Relaxed point defects in Sr3As3Ag2 (Immm)

Each is one defect in a periodic cell, named by the atoms that it adds and removes. Nearby atoms may have rearranged, and its site needn't be the most stable one. Unless it was free, the lattice is the bulk crystal's, which may come from another functional.

One Sr vacancy (Ag16As24Sr23), relaxed in r2SCAN:
63
Lattice="2.2864 -11.3517 4.1721 9.1456 0 8.3442 -27.4368 0 -8.3442" pbc="T T T"
Sr -20.716 0.001 -6.182
As -22.846 -6.433 -4.153
Ag -20.591 -5.06 -4.16
As -20.592 -2.436 -4.183
Ag -22.855 -9.016 -3.986
Sr -18.27 -3.667 -2.188
Sr -13.746 -3.666 -2.183
Sr -20.554 0 -2.191
Sr -11.458 -0.001 -2.18
Sr -15.997 -7.655 -1.968
Sr -20.614 -7.709 -1.937
Ag -6.869 -2.433 -0.08
As -18.317 -1.235 -0.088
As -13.683 -1.247 -0.082
As -18.297 -8.915 -0.012
As -13.724 -8.926 -0.013
As -9.138 -8.934 -0.006
Ag -18.27 -6.289 0.012
Ag -13.733 -6.291 0.012
Ag -9.145 -6.323 0.001
As -16.004 -4.952 0.012
As -11.427 -5.021 0.015
As -6.877 -4.981 0.049
Ag -11.423 -2.479 0.003
As -9.15 -1.23 -0.028
As -4.58 -1.241 -0.032
Ag -16.002 -2.354 0.179
Sr -13.719 -11.347 2.044
Sr -15.981 -7.679 1.987
Sr -11.466 -7.684 1.985
Sr -6.871 -7.631 1.99
Sr -2.274 -7.628 1.983
Sr -13.76 -3.656 2.235
Sr -9.145 -3.678 2.2
Sr -4.575 -3.653 2.208
Sr 0.052 -3.643 2.233
Sr -2.138 -0.002 2.164
As -11.397 -10.122 4.089
As 2.261 -10.113 4.084
Ag -4.574 -8.899 4.074
As -6.863 -10.101 4.162
As -2.292 -10.115 4.154
Ag -9.145 -8.871 4.175
Ag -0.01 -8.901 4.172
As -0.017 -6.367 4.182
As -9.143 -6.329 4.188
As -4.574 -6.339 4.223
Ag 2.302 -5.144 4.235
Ag -6.855 -5.025 4.172
Ag -2.294 -5.033 4.174
As 2.296 -2.574 4.238
As -6.861 -2.401 4.161
As -2.271 -2.421 4.167
Sr 2.282 -0.011 5.922
Sr -0.002 -3.728 6.154
Sr 4.578 -3.731 6.159
Sr -4.575 -11.338 6.317
Sr -2.298 -7.674 6.372
Sr 2.335 -7.738 6.413
Ag 6.857 -2.452 8.343
As 4.573 -8.804 8.419
Ag 4.569 -6.242 8.4
As 6.871 -4.987 8.354
